Relaxed surfaces of Tl2Cu2GeTe4 (Ibam)

Miller indices refer to the conventional cell with roughly a = 6.0 Å, b = 12.1 Å, c = 14.3 Å. A slab's termination, or an adsorbate's site, needn't be the most stable one. Unless it was free, the lattice is the bulk crystal's, which may come from another functional.

A (110) slab (12 Cu, 6 Ge, 24 Te and 12 Tl atoms), relaxed in r2SCAN:
54
Lattice="10.2019 0 0 -0.725 10.1761 0 0 0 28.2239" pbc="T T F"
Te 5.817 3.033 7.107
Te 2.612 6.018 7.107
Tl 9.012 9.676 7.207
Te 2.804 0.035 8.276
Te -0.164 2.8 8.276
Tl 5.878 6.312 8.264
Cu 5.122 0.907 8.354
Cu 0.541 5.173 8.354
Ge 7.526 2.606 8.994
Ge 2.065 7.692 8.994
Tl 3.369 3.618 9.388
Te 7.262 0.041 9.536
Te -0.475 7.247 9.536
Cu 9.526 4.851 10.535
Cu 4.162 9.846 10.535
Tl 0.805 0.864 10.876
Te 6.991 4.337 10.876
Te 3.829 7.281 10.876
Te 4.176 1.402 12.281
Te 1.102 4.265 12.281
Tl 7.409 7.956 12.251
Cu 8.656 3.811 12.82
Cu 3.186 8.905 12.82
Te 8.499 1.313 13.501
Tl 4.628 4.97 13.496
Te 0.706 8.57 13.501
Ge 5.987 0.947 14.112
Ge 0.519 6.039 14.112
Tl 1.878 2.016 14.728
Te 8.209 5.672 14.723
Te 5.075 8.591 14.723
Cu 8.051 3.175 15.404
Cu 2.594 8.256 15.404
Te 5.404 2.721 15.943
Te 2.33 5.583 15.943
Tl 8.574 9.206 15.973
Te 9.717 2.648 17.348
Tl 5.701 6.121 17.348
Te 1.951 9.881 17.348
Cu 7.182 2.135 17.689
Cu 1.619 7.316 17.689
Te 9.445 6.945 18.688
Te 6.256 9.915 18.688
Tl 3.137 3.368 18.836
Ge 9.182 4.38 19.23
Ge 3.716 9.47 19.23
Cu 5.965 1.812 19.87
Te 6.67 4.186 19.948
Cu 1.384 6.078 19.87
Te 3.701 6.95 19.948
Tl 0.628 0.674 19.96
Tl 6.971 7.485 21.017
Te 3.893 0.968 21.117
Te 0.689 3.952 21.117

A (101) slab (8 Cu, 4 Ge, 16 Te and 8 Tl atoms), relaxed in r2SCAN with the first 18 atoms held:
36
Lattice="10.2019 0 0 -2.2106 9.9595 0 0 0 25.7497" pbc="T T F"
Te 2.328 8.368 10.801
Te 8.51 3.408 10.885
Tl 1.931 4.645 11.51
Cu 3.914 0.803 11.583
Ge 5.985 3.384 11.583
Cu 8.055 5.965 11.583
Tl 5.884 9.659 11.657
Te 5.461 5.855 12.282
Te 1.441 0.894 12.366
Te 5.79 1.49 13.384
Te -0.441 6.489 13.467
Tl 9.338 2.684 14.092
Cu 3.317 1.581 14.166
Cu 7.167 6.379 14.166
Tl 3.089 7.698 14.24
Ge -0.965 8.96 14.166
Te 2.692 3.975 14.948
Te 6.712 8.936 14.865
Te 1.009 9.448 7.075
Te 1.256 5.217 8.22
Tl 1.103 1.17 8.875
Ge 0.598 7.656 8.893
Tl 4.466 6.41 9.022
Cu 4.238 0.427 9.176
Te 4.334 2.86 9.647
Cu -0.885 5.378 9.556
Te 8.251 7.725 9.6
Te 6.971 4.619 16.15
Te 0.686 9.483 16.103
Cu 5.905 6.965 16.194
Cu 2.993 1.957 16.574
Tl 0.554 5.933 16.728
Tl 6.127 1.214 16.875
Ge 4.422 4.688 16.856
Te 3.764 7.127 17.53
Te 4.011 2.896 18.675
